Relaxed surfaces of SeTe3Mg4 (Pmn21)

Miller indices refer to the conventional cell with roughly a = 9.0 Å, b = 7.8 Å, c = 7.3 Å. A slab's termination, or an adsorbate's site, needn't be the most stable one. Unless it was free, the lattice is the bulk crystal's, which may come from another functional.

A (010) slab (16 Mg, 4 Se and 12 Te atoms), relaxed in r2SCAN:
32
Lattice="7.2923 0 0 0 8.9723 0 0 0 27.2379" pbc="T T F"
Te 0.105 2.235 6.932
Te 0.105 6.737 6.932
Mg 4.879 2.362 7.805
Mg 4.879 6.61 7.805
Mg 0.953 4.486 8.285
Mg 0.72 0 8.449
Te 3.603 0 8.49
Se 3.621 4.486 8.493
Te 7.218 4.486 10.93
Se 7.226 0 10.978
Mg 4.412 4.486 10.979
Mg 4.639 0 11.106
Mg 0.75 2.132 12.208
Mg 0.75 6.84 12.208
Te 3.553 2.236 12.356
Te 3.553 6.736 12.356
Te 7.199 2.25 14.882
Te 7.199 6.723 14.882
Mg 4.396 2.354 15.03
Mg 4.396 6.618 15.03
Mg 0.993 4.486 16.132
Mg 0.766 0 16.259
Te 3.572 0 16.308
Se 3.58 4.486 16.259
Se 7.267 0 18.745
Te 7.249 4.486 18.747
Mg 4.366 4.486 18.789
Mg 4.599 0 18.953
Mg 1.233 2.124 19.433
Mg 1.233 6.848 19.433
Te 3.751 2.251 20.306
Te 3.751 6.721 20.306

A (010) slab (16 Mg, 4 Se and 12 Te atoms), relaxed in r2SCAN:
32
Lattice="7.2923 0 0 0 8.9723 0 0 0 27.5907" pbc="T T F"
Te 0.144 4.486 6.987
Se 0.064 0 7.259
Mg 4.923 4.486 7.835
Mg 5.032 0 8.022
Mg 0.742 2.166 8.413
Mg 0.742 6.806 8.413
Te 3.586 2.242 8.648
Te 3.586 6.731 8.648
Te 7.221 2.245 11.151
Te 7.221 6.728 11.151
Mg 4.426 2.352 11.337
Mg 4.426 6.62 11.337
Mg 0.967 4.486 12.427
Se 3.564 4.486 12.527
Mg 0.746 0 12.596
Te 3.559 0 12.58
Mg 4.392 4.486 14.994
Te 7.205 4.486 15.01
Se 7.21 0 15.063
Mg 4.613 0 15.164
Mg 0.78 2.134 16.254
Mg 0.78 6.838 16.254
Te 3.575 2.241 16.439
Te 3.575 6.731 16.439
Te 7.232 2.244 18.943
Te 7.232 6.728 18.943
Mg 4.388 2.32 19.177
Mg 4.388 6.652 19.177
Mg 1.386 4.486 19.569
Mg 1.277 0 19.756
Se 3.71 4.486 20.332
Te 3.79 0 20.604

A (100) slab (16 Mg, 4 Se and 12 Te atoms), relaxed in r2SCAN with the first 16 atoms held:
32
Lattice="7.2923 0 0 0 7.769 0 0 0 30.1293" pbc="T T F"
Mg 4.491 5.237 11.646
Te 3.644 2.574 11.744
Te 7.291 5.195 11.764
Mg 0.845 2.532 11.862
Se 0.007 1.317 13.997
Mg 4.708 1.333 13.997
Te 3.65 6.519 13.997
Mg 0.85 6.635 13.997
Mg 0.845 2.532 16.132
Te 7.291 5.195 16.23
Te 3.644 2.574 16.25
Mg 4.491 5.237 16.348
Mg 4.496 1.134 18.483
Te 0.004 1.25 18.483
Mg 1.062 6.436 18.483
Se 3.653 6.452 18.483
Te 3.725 2.429 7.077
Te 0.056 5.331 7.065
Mg 1.153 2.95 7.741
Mg 4.804 4.802 7.869
Mg 4.44 1.148 9.422
Mg 1.024 6.401 9.423
Se 3.646 6.418 9.504
Te 7.27 1.233 9.554
Te 3.652 2.565 20.733
Mg 4.465 5.265 20.68
Te 0.004 5.209 20.752
Mg 0.832 2.536 20.865
Mg 4.988 0.908 22.489
Mg 1.202 6.992 22.493
Se 0.084 1.387 22.999
Te 3.754 6.355 23.136

A (110) slab (16 Mg, 4 Se and 12 Te atoms), relaxed in r2SCAN:
32
Lattice="7.2923 0 0 0 11.8684 0 0 0 25.0193" pbc="T T F"
Te 3.681 11.111 6.974
Te 0.023 8.382 7.478
Mg 1.126 10.835 7.835
Mg 4.739 8.919 8.167
Te 3.665 3.502 8.307
Mg 4.57 0.965 8.959
Se 7.223 0.804 9.189
Mg 1.172 3.033 9.176
Mg 0.977 7.614 9.944
Se 3.591 7.617 10.059
Mg 4.382 5.134 10.408
Te 7.211 5.077 10.523
Te 3.555 11.848 11.441
Mg 0.728 11.856 11.546
Mg 4.394 9.198 11.941
Te 7.211 9.228 12.018
Te 3.565 4.335 13.001
Mg 0.748 4.364 13.078
Mg 4.374 1.706 13.474
Te 7.201 1.715 13.578
Te 3.565 8.486 14.496
Mg 0.736 8.429 14.611
Se 7.237 5.946 14.96
Mg 4.624 5.948 15.075
Se 3.577 0.89 15.83
Mg 4.818 10.529 15.844
Mg 0.923 0.729 16.06
Te 0.019 10.06 16.713
Mg 1.093 4.644 16.853
Mg 4.772 2.727 17.185
Te 3.669 5.18 17.541
Te 0.034 2.452 18.046

A (120) slab (24 Mg, 6 Se and 18 Te atoms), relaxed in r2SCAN:
48
Lattice="7.2923 0 0 0 19.5542 0 0 0 24.3791" pbc="T T F"
Te 3.654 0.21 7.247
Se 0.004 16.915 7.168
Mg 4.942 17.431 7.756
Te 0.003 5.115 7.86
Mg 1.156 18.976 7.947
Te 3.651 7.872 8.212
Te 0.03 12.681 8.549
Mg 4.716 5.413 8.663
Mg 1.069 7.381 8.909
Mg 0.677 15.339 9.057
Te 3.543 15.47 9.147
Mg 4.813 13.047 9.398
Mg 4.378 1.173 9.741
Te 7.209 1.063 9.806
Mg 0.956 3.662 10.003
Se 3.573 3.635 10.118
Mg 4.606 8.749 10.651
Se 7.229 8.757 10.751
Mg 0.756 11.263 10.798
Te 3.566 11.317 11.109
Te 7.21 16.436 11.589
Mg 4.386 16.405 11.656
Te 3.564 19.081 11.916
Mg 0.739 19.102 11.985
Mg 4.385 4.569 12.394
Te 7.211 4.591 12.463
Mg 0.74 7.266 12.723
Te 3.564 7.235 12.79
Te 7.212 12.354 13.271
Mg 4.402 12.409 13.582
Se 3.583 14.914 13.628
Mg 0.96 14.922 13.728
Se 7.219 0.482 14.262
Mg 4.602 0.455 14.376
Mg 0.731 2.944 14.638
Te 3.563 3.054 14.574
Mg 1.167 10.624 14.981
Te 7.189 8.201 15.233
Mg 4.324 8.332 15.322
Mg 4.715 16.29 15.47
Mg 1.07 18.258 15.716
Te 3.676 10.99 15.83
Te 0.005 15.799 16.167
Mg 4.802 4.696 16.432
Te 3.649 18.556 16.519
Mg 1.296 6.24 16.623
Te 0.008 3.907 17.132
Se 3.65 6.756 17.211
